Relaxed structures from a DFT study of Co on Al's site at the 1/2⟨110⟩ 60° dislocation in Al (Fm-3m)

They can include metastable forms and reference structures, such as a clean host or a free molecule. Learned potentials proposed many of the starting structures, and made any amorphous part.

The defect in the dipole's cell (Al629Co), relaxed in PBEsol with the first 426 atoms held:
630
Lattice="43.3893 0 -0.7098 1.2841 27.7781 0.7352 0 0 8.5178" pbc="T T T"
Al 42.283 10.453 -0.291
Al 39.009 12.646 -0.262
Al 24.313 5.518 -0.17
Al 40.767 8.048 -0.192
Al 37.442 10.248 -0.186
Al 34.174 12.468 -0.155
Al 36.067 0.99 -0.058
Al 32.639 3.179 -0.118
Al 37.671 3.33 -0.068
Al 29.294 5.449 -0.14
Al 34.268 5.519 -0.109
Al 39.254 5.678 -0.104
Al 26.018 7.792 -0.125
Al 30.944 7.769 -0.119
Al 21.109 7.94 -0.125
Al 35.867 7.873 -0.133
Al 27.684 10.086 -0.096
Al 32.569 10.109 -0.125
Al 22.811 10.21 -0.08
Al 41.154 1.187 -0.003
Al 42.734 3.523 -0.03
Al 2.209 8.272 0.344
Al 3.698 10.674 0.251
Al 0.896 5.864 0.652
Al 2.873 1.386 0.794
Al 4.491 3.717 0.83
Al 39.265 24.295 0.781
Al 44.328 24.488 0.819
Al 40.845 26.63 0.753
Al 41.233 19.77 0.943
Al 42.745 22.14 0.854
Al 8.019 1.49 0.991
Al 42.991 15.171 1.014
Al 39.718 17.365 1.043
Al 13.153 1.408 1.09
Al 9.747 3.768 1.118
Al 6.125 5.994 1.135
Al 41.42 12.756 1.096
Al 38.171 14.949 1.142
Al 14.944 3.61 1.175
Al 21.814 5.596 1.242
Al 43.195 8.152 1.166
Al 39.868 10.345 1.187
Al 36.594 12.546 1.214
Al 35.153 3.246 1.332
Al 26.805 5.466 1.262
Al 31.78 5.468 1.298
Al 36.758 5.592 1.316
Al 16.768 5.804 1.251
Al 41.759 5.77 1.322
Al 11.492 6.012 1.274
Al 28.48 7.762 1.299
Al 33.406 7.808 1.298
Al 23.559 7.853 1.292
Al 18.676 8.045 1.302
Al 38.322 7.954 1.264
Al 13.914 8.303 1.338
Al 25.244 10.131 1.331
Al 30.127 10.079 1.312
Al 35.008 10.167 1.269
Al 38.609 1.086 1.392
Al 40.196 3.424 1.367
Al 9.278 8.399 1.398
Al 20.391 10.314 1.353
Al 15.6 10.571 1.396
Al 17.28 12.84 1.433
Al 10.841 10.766 1.463
Al 12.485 13.056 1.479
Al 14.131 15.335 1.505
Al 9.285 15.421 1.545
Al 15.8 17.611 1.541
Al 2.543 26.828 1.519
Al 4.59 8.361 1.597
Al 6.091 10.733 1.584
Al 7.673 13.087 1.55
Al 4.438 15.35 1.617
Al 1.169 17.57 1.647
Al 6.042 17.709 1.586
Al 10.927 17.733 1.557
Al 2.744 19.945 1.594
Al 12.593 20.028 1.586
Al 7.667 20.05 1.58
Al 4.342 22.299 1.57
Al 14.298 22.302 1.631
Al 9.317 22.37 1.6
Al 5.97 24.639 1.578
Al 7.621 26.969 1.622
Al 2.851 12.971 1.67
Al 10.992 24.67 1.651
Al 12.698 26.944 1.728
Al 1.298 10.569 1.763
Al 1.9 3.621 2.147
Al 38.295 26.529 2.14
Al 0.314 1.288 2.159
Al 3.465 5.945 2.217
Al 41.802 24.394 2.223
Al 43.389 26.731 2.198
Al 5.437 1.463 2.298
Al 43.678 19.864 2.326
Al 40.24 22.048 2.268
Al 7.12 3.751 2.441
Al 43.83 12.869 2.449
Al 42.132 17.473 2.403
Al 38.805 19.665 2.425
Al 15.714 1.298 2.523
Al 10.59 1.477 2.476
Al 42.283 10.453 2.548
Al 40.58 15.061 2.495
Al 37.313 17.248 2.538
Al 17.508 3.488 2.596
Al 12.357 3.721 2.583
Al 40.767 8.048 2.648
Al 39.009 12.646 2.577
Al 35.76 14.847 2.631
Al 32.639 3.179 2.722
Al 29.294 5.449 2.7
Al 24.312 5.518 2.669
Al 34.268 5.519 2.73
Al 19.304 5.694 2.663
Al 39.254 5.678 2.736
Al 14.176 5.92 2.684
Al 8.78 6.023 2.666
Al 26.018 7.792 2.714
Al 30.943 7.769 2.72
Al 21.109 7.94 2.714
Al 35.867 7.873 2.706
Al 16.274 8.166 2.736
Al 27.684 10.086 2.743
Al 32.569 10.109 2.714
Al 37.442 10.248 2.653
Al 34.174 12.468 2.684
Al 36.067 0.99 2.781
Al 41.154 1.187 2.837
Al 37.671 3.33 2.771
Al 42.734 3.523 2.809
Al 11.592 8.408 2.785
Al 22.811 10.21 2.76
Al 17.988 10.436 2.791
Al 13.221 10.698 2.846
Al 6.946 8.365 2.88
Al 8.466 10.761 2.934
Al 14.886 12.964 2.875
Al 10.078 13.096 2.929
Al 16.541 15.235 2.907
Al 11.711 15.399 2.942
Al 5.264 13.044 3.023
Al 6.861 15.402 2.995
Al 3.602 17.651 3.031
Al 8.484 17.739 2.988
Al 13.367 17.689 2.969
Al 5.204 20.01 3.003
Al 15.051 19.967 3.008
Al 10.131 20.057 3.002
Al 1.852 22.226 2.984
Al 6.83 22.35 3.002
Al 11.806 22.353 3.037
Al 3.457 24.572 2.968
Al 8.481 24.676 3.034
Al 5.082 26.911 2.983
Al 3.698 10.674 3.091
Al 2.017 15.271 3.087
Al 13.506 24.626 3.097
Al 10.161 26.978 3.105
Al 2.209 8.272 3.184
Al 15.237 26.868 3.173
Al 0.896 5.864 3.491
Al 2.873 1.386 3.633
Al 39.265 24.295 3.62
Al 40.845 26.63 3.592
Al 4.491 3.717 3.669
Al 42.745 22.14 3.694
Al 44.328 24.488 3.658
Al 8.019 1.49 3.83
Al 41.233 19.77 3.782
Al 13.153 1.408 3.929
Al 41.42 12.756 3.935
Al 42.991 15.171 3.853
Al 39.718 17.365 3.882
Al 14.944 3.61 4.014
Al 9.747 3.768 3.958
Al 6.125 5.994 3.974
Al 43.195 8.152 4.005
Al 39.868 10.345 4.027
Al 38.171 14.949 3.981
Al 26.805 5.466 4.102
Al 31.78 5.468 4.137
Al 21.814 5.596 4.082
Al 16.768 5.804 4.09
Al 11.492 6.012 4.114
Al 28.48 7.762 4.138
Al 33.406 7.808 4.137
Al 23.559 7.853 4.131
Al 18.676 8.045 4.142
Al 38.322 7.954 4.104
Al 35.008 10.167 4.108
Al 36.594 12.546 4.053
Al 38.609 1.086 4.231
Al 35.153 3.246 4.171
Al 40.196 3.424 4.206
Al 36.758 5.592 4.155
Al 41.759 5.77 4.161
Al 13.914 8.303 4.177
Al 9.278 8.399 4.238
Al 25.244 10.131 4.17
Al 30.127 10.079 4.152
Al 20.391 10.314 4.192
Al 15.6 10.571 4.235
Al 10.841 10.766 4.302
Al 17.28 12.84 4.272
Al 12.485 13.056 4.318
Al 14.131 15.335 4.344
Al 4.59 8.361 4.436
Al 6.091 10.733 4.423
Al 7.673 13.087 4.389
Al 9.285 15.421 4.384
Al 15.8 17.611 4.38
Al 6.042 17.709 4.425
Al 10.927 17.733 4.397
Al 2.744 19.945 4.433
Al 12.593 20.028 4.425
Al 7.667 20.05 4.419
Al 4.342 22.299 4.409
Al 9.317 22.37 4.44
Al 5.97 24.639 4.417
Al 2.543 26.828 4.358
Al 2.851 12.971 4.509
Al 4.438 15.35 4.456
Al 1.169 17.57 4.487
Al 14.298 22.302 4.47
Al 10.992 24.67 4.49
Al 7.621 26.969 4.461
Al 1.298 10.569 4.602
Al 12.698 26.944 4.567
Al 0.314 1.288 4.998
Al 1.9 3.621 4.986
Al 38.295 26.529 4.98
Al 43.389 26.731 5.037
Al 5.437 1.463 5.137
Al 3.465 5.945 5.056
Al 40.24 22.048 5.107
Al 41.802 24.394 5.062
Al 42.132 17.473 5.243
Al 43.678 19.864 5.165
Al 10.59 1.477 5.316
Al 7.12 3.751 5.281
Al 43.83 12.869 5.289
Al 40.58 15.061 5.334
Al 38.805 19.665 5.265
Al 15.714 1.298 5.362
Al 17.508 3.488 5.436
Al 12.357 3.721 5.422
Al 42.283 10.453 5.387
Al 39.009 12.646 5.417
Al 37.313 17.248 5.377
Al 29.294 5.449 5.539
Al 24.312 5.518 5.508
Al 19.304 5.694 5.502
Al 14.176 5.92 5.523
Al 8.78 6.023 5.506
Al 35.867 7.873 5.545
Al 40.767 8.048 5.487
Al 37.442 10.248 5.493
Al 34.174 12.468 5.523
Al 35.76 14.847 5.471
Al 36.067 0.99 5.62
Al 32.639 3.179 5.561
Al 37.671 3.33 5.61
Al 42.734 3.523 5.648
Al 34.268 5.519 5.57
Al 39.254 5.678 5.575
Al 26.018 7.792 5.553
Al 30.944 7.769 5.56
Al 21.109 7.94 5.553
Al 16.274 8.166 5.576
Al 11.592 8.408 5.624
Al 27.684 10.086 5.582
Al 32.569 10.109 5.554
Al 22.811 10.21 5.599
Al 17.988 10.436 5.63
Al 41.154 1.187 5.676
Al 6.946 8.365 5.72
Al 13.221 10.698 5.685
Al 14.886 12.964 5.714
Al 16.541 15.235 5.746
Al 8.466 10.761 5.773
Al 10.078 13.096 5.768
Al 6.861 15.402 5.835
Al 11.711 15.399 5.781
Al 8.484 17.739 5.827
Al 13.367 17.689 5.809
Al 5.204 20.01 5.842
Al 15.051 19.967 5.847
Al 10.131 20.057 5.841
Al 1.852 22.226 5.823
Al 6.83 22.35 5.841
Al 3.457 24.572 5.807
Al 5.082 26.911 5.823
Al 3.698 10.674 5.93
Al 5.264 13.044 5.863
Al 2.017 15.271 5.926
Al 3.602 17.651 5.871
Al 11.806 22.353 5.877
Al 13.506 24.626 5.936
Al 8.481 24.676 5.873
Al 10.161 26.978 5.945
Al 2.209 8.272 6.023
Al 15.237 26.868 6.012
Al 0.896 5.864 6.33
Al 40.845 26.63 6.432
Al 2.873 1.386 6.472
Al 4.491 3.717 6.508
Al 42.745 22.14 6.533
Al 39.265 24.295 6.459
Al 44.328 24.488 6.497
Al 41.233 19.77 6.622
Al 8.019 1.49 6.669
Al 42.991 15.171 6.692
Al 39.718 17.365 6.722
Al 13.153 1.408 6.769
Al 9.747 3.768 6.797
Al 6.125 5.994 6.814
Al 43.195 8.152 6.845
Al 41.42 12.756 6.775
Al 38.171 14.949 6.82
Al 14.944 3.61 6.853
Al 26.805 5.466 6.941
Al 21.814 5.596 6.921
Al 16.768 5.804 6.929
Al 38.322 7.954 6.943
Al 35.008 10.167 6.948
Al 39.868 10.345 6.866
Al 36.594 12.546 6.893
Al 35.153 3.246 7.01
Al 40.196 3.424 7.046
Al 31.78 5.468 6.976
Al 36.758 5.592 6.995
Al 41.759 5.77 7
Al 11.493 6.012 6.953
Al 28.48 7.762 6.977
Al 33.406 7.808 6.976
Al 23.559 7.853 6.971
Al 18.676 8.045 6.981
Al 13.914 8.303 7.016
Al 25.244 10.131 7.01
Al 30.127 10.079 6.991
Al 20.391 10.314 7.032
Al 38.609 1.086 7.071
Al 9.278 8.399 7.077
Al 15.6 10.571 7.074
Al 10.841 10.766 7.142
Al 17.28 12.84 7.112
Al 7.673 13.087 7.228
Al 12.485 13.056 7.157
Al 14.131 15.335 7.183
Al 9.285 15.421 7.223
Al 15.8 17.611 7.219
Al 10.927 17.733 7.236
Al 4.342 22.299 7.248
Al 2.543 26.828 7.197
Al 4.59 8.361 7.275
Al 6.091 10.733 7.262
Al 2.851 12.971 7.348
Al 4.438 15.35 7.295
Al 1.169 17.57 7.326
Al 6.042 17.709 7.265
Al 2.744 19.945 7.273
Al 12.593 20.028 7.264
Al 7.667 20.05 7.258
Al 14.298 22.302 7.31
Al 9.317 22.37 7.279
Al 5.97 24.639 7.256
Al 10.992 24.67 7.33
Al 7.621 26.969 7.301
Al 1.298 10.569 7.442
Al 12.698 26.944 7.406
Al 0.314 1.288 7.838
Al 1.9 3.621 7.826
Al 38.295 26.529 7.819
Al 3.465 5.945 7.895
Al 40.24 22.048 7.947
Al 41.802 24.394 7.901
Al 43.389 26.731 7.876
Al 5.437 1.463 7.977
Al 43.678 19.864 8.005
Al 7.12 3.751 8.12
Al 43.83 12.869 8.128
Al 42.132 17.473 8.082
Al 38.805 19.665 8.104
Al 15.714 1.298 8.202
Al 10.59 1.477 8.155
Al 40.58 15.061 8.174
Al 37.313 17.248 8.217
Al 17.508 3.488 8.275
Al 12.357 3.721 8.262
Al 19.304 5.694 8.341
Al 8.78 6.023 8.345
Al 35.76 14.847 8.31
Al 14.176 5.92 8.362
Al 16.274 8.166 8.415
Al 11.592 8.408 8.464
Al 17.988 10.436 8.47
Al 13.221 10.698 8.524
Al 6.946 8.365 8.559
Al 8.466 10.761 8.613
Al 14.886 12.964 8.553
Al 10.078 13.096 8.607
Al 16.541 15.235 8.586
Al 11.711 15.399 8.621
Al 13.367 17.689 8.648
Al 3.457 24.572 8.647
Al 5.264 13.044 8.702
Al 6.861 15.402 8.674
Al 3.602 17.651 8.71
Al 8.484 17.739 8.667
Al 5.204 20.01 8.681
Al 15.051 19.967 8.687
Al 10.131 20.057 8.68
Al 1.852 22.226 8.663
Al 6.83 22.35 8.681
Al 11.806 22.353 8.716
Al 8.481 24.676 8.713
Al 5.082 26.911 8.662
Al 2.017 15.271 8.766
Al 13.506 24.626 8.776
Al 10.161 26.978 8.784
Al 15.237 26.868 8.852
Al 25.915 0.812 -0.262
Al 20.826 1.061 -0.305
Al 30.957 0.821 -0.151
Al 27.613 3.134 -0.184
Al 22.593 3.266 -0.231
Al 29.319 12.407 -0.084
Al 30.928 14.735 -0.091
Al 24.486 12.494 -0.044
Al 26.13 14.8 -0.018
Al 29.373 19.417 0.054
Al 24.707 19.597 0.135
Co 26.356 21.806 0.189
Al 28.395 23.45 0.262
Al 23.524 24.241 0.294
Al 32.628 21.812 0.406
Al 25.412 26.389 0.369
Al 30.532 26.24 0.503
Al 34.181 24.119 0.649
Al 35.752 26.445 0.673
Al 37.727 21.953 0.819
Al 23.379 0.936 1.133
Al 18.27 1.184 1.11
Al 36.406 19.545 1.105
Al 28.427 0.796 1.205
Al 25.114 3.175 1.206
Al 20.057 3.374 1.18
Al 34.916 17.138 1.205
Al 33.529 0.916 1.32
Al 30.118 3.129 1.269
Al 31.746 12.417 1.305
Al 33.344 14.768 1.275
Al 26.899 12.432 1.357
Al 22.079 12.595 1.393
Al 28.523 14.751 1.372
Al 23.741 14.88 1.428
Al 30.143 17.06 1.362
Al 31.692 19.415 1.397
Al 27.021 19.596 1.449
Al 18.945 15.115 1.469
Al 25.407 17.206 1.452
Al 20.622 17.39 1.513
Al 22.346 19.67 1.569
Al 17.497 19.877 1.585
Al 30.073 21.783 1.63
Al 24.344 21.888 1.625
Al 19.287 22.124 1.64
Al 26.06 24.046 1.664
Al 21.05 24.347 1.719
Al 16.019 24.549 1.695
Al 27.978 26.215 1.793
Al 22.864 26.532 1.792
Al 17.776 26.765 1.769
Al 31.612 24.08 1.922
Al 33.2 26.376 2.023
Al 35.18 21.869 2.116
Al 36.724 24.2 2.163
Al 20.828 1.061 2.538
Al 25.916 0.825 2.575
Al 22.595 3.265 2.609
Al 30.983 0.848 2.692
Al 27.615 3.13 2.654
Al 32.521 17.073 2.713
Al 34.029 19.446 2.683
Al 27.249 21.9 2.703
Al 29.319 12.41 2.756
Al 24.485 12.498 2.797
Al 19.676 12.709 2.83
Al 30.929 14.736 2.751
Al 26.131 14.798 2.817
Al 27.757 17.146 2.829
Al 21.339 14.985 2.868
Al 23.013 17.256 2.91
Al 18.217 17.503 2.95
Al 29.309 19.467 2.881
Al 24.69 19.501 2.979
Al 19.925 19.773 2.997
Al 21.804 22.022 3.064
Al 16.788 22.223 3.058
Al 28.962 24.025 3.107
Al 23.642 24.184 3.138
Al 18.538 24.45 3.126
Al 25.452 26.364 3.225
Al 20.322 26.654 3.196
Al 32.557 21.814 3.257
Al 30.609 26.304 3.333
Al 34.154 24.109 3.495
Al 35.744 26.44 3.514
Al 37.727 21.952 3.657
Al 18.27 1.184 3.948
Al 36.408 19.544 3.943
Al 28.44 0.806 4.047
Al 23.387 0.931 3.971
Al 25.117 3.168 4.049
Al 20.054 3.376 4.018
Al 34.915 17.137 4.042
Al 30.121 3.137 4.111
Al 31.746 12.418 4.144
Al 33.346 14.768 4.113
Al 33.527 0.91 4.162
Al 26.9 12.435 4.198
Al 22.077 12.589 4.232
Al 28.522 14.762 4.208
Al 30.133 17.077 4.195
Al 31.654 19.434 4.238
Al 23.74 14.88 4.267
Al 18.942 15.111 4.308
Al 25.41 17.168 4.302
Al 20.625 17.388 4.354
Al 22.325 19.66 4.408
Al 27.006 19.701 4.379
Al 17.499 19.878 4.427
Al 29.854 21.784 4.469
Al 24.534 21.879 4.451
Al 19.283 22.126 4.478
Al 26.358 23.995 4.535
Al 21.076 24.342 4.547
Al 16.018 24.55 4.534
Al 22.892 26.519 4.621
Al 17.777 26.765 4.607
Al 28.03 26.277 4.66
Al 31.541 24.045 4.762
Al 33.18 26.358 4.864
Al 35.183 21.868 4.95
Al 36.723 24.201 5.002
Al 25.927 0.808 5.433
Al 20.829 1.063 5.369
Al 22.594 3.267 5.447
Al 30.981 0.843 5.531
Al 27.616 3.129 5.496
Al 32.517 17.073 5.547
Al 34.027 19.443 5.511
Al 29.317 12.41 5.594
Al 24.486 12.495 5.634
Al 30.929 14.737 5.585
Al 19.675 12.709 5.67
Al 26.133 14.791 5.662
Al 21.338 14.984 5.708
Al 27.76 17.14 5.666
Al 29.312 19.448 5.75
Al 23.011 17.253 5.754
Al 18.218 17.504 5.787
Al 24.68 19.5 5.8
Al 19.926 19.774 5.842
Al 21.803 22.021 5.879
Al 16.787 22.223 5.899
Al 23.638 24.195 5.948
Al 28.96 24.018 6.018
Al 18.54 24.449 5.959
Al 25.464 26.365 6.047
Al 20.319 26.657 6.03
Al 32.567 21.807 6.074
Al 27.206 21.93 6.21
Al 30.598 26.298 6.186
Al 34.133 24.105 6.335
Al 35.736 26.436 6.354
Al 37.732 21.951 6.496
Al 23.382 0.937 6.804
Al 18.269 1.185 6.787
Al 36.406 19.542 6.779
Al 28.429 0.793 6.887
Al 25.114 3.174 6.887
Al 20.057 3.373 6.858
Al 34.915 17.136 6.881
Al 33.522 0.911 7.003
Al 30.118 3.128 6.952
Al 26.899 12.431 7.037
Al 31.746 12.417 6.983
Al 28.523 14.752 7.046
Al 33.343 14.768 6.952
Al 30.138 17.061 7.037
Al 22.078 12.594 7.072
Al 23.739 14.874 7.107
Al 18.944 15.115 7.148
Al 25.406 17.187 7.148
Al 31.69 19.405 7.065
Al 20.623 17.389 7.193
Al 27.009 19.563 7.267
Al 22.343 19.67 7.251
Al 17.497 19.878 7.267
Al 30.03 21.746 7.307
Al 24.337 21.894 7.28
Al 19.287 22.124 7.316
Al 26.056 24.042 7.439
Al 21.051 24.348 7.377
Al 16.019 24.549 7.373
Al 22.86 26.539 7.449
Al 17.776 26.765 7.445
Al 28.013 26.162 7.541
Al 31.538 24.051 7.624
Al 33.178 26.36 7.706
Al 35.196 21.865 7.784
Al 36.725 24.201 7.836
Al 32.525 17.064 8.391
Al 34.038 19.436 8.353
Al 19.676 12.711 8.51
Al 21.342 14.992 8.548
Al 27.765 17.117 8.513
Al 23.016 17.267 8.589
Al 18.218 17.507 8.627
Al 19.941 19.779 8.679
Al 21.807 22.031 8.732
Al 16.785 22.224 8.738
Al 18.539 24.449 8.802
Al 20.311 26.66 8.872
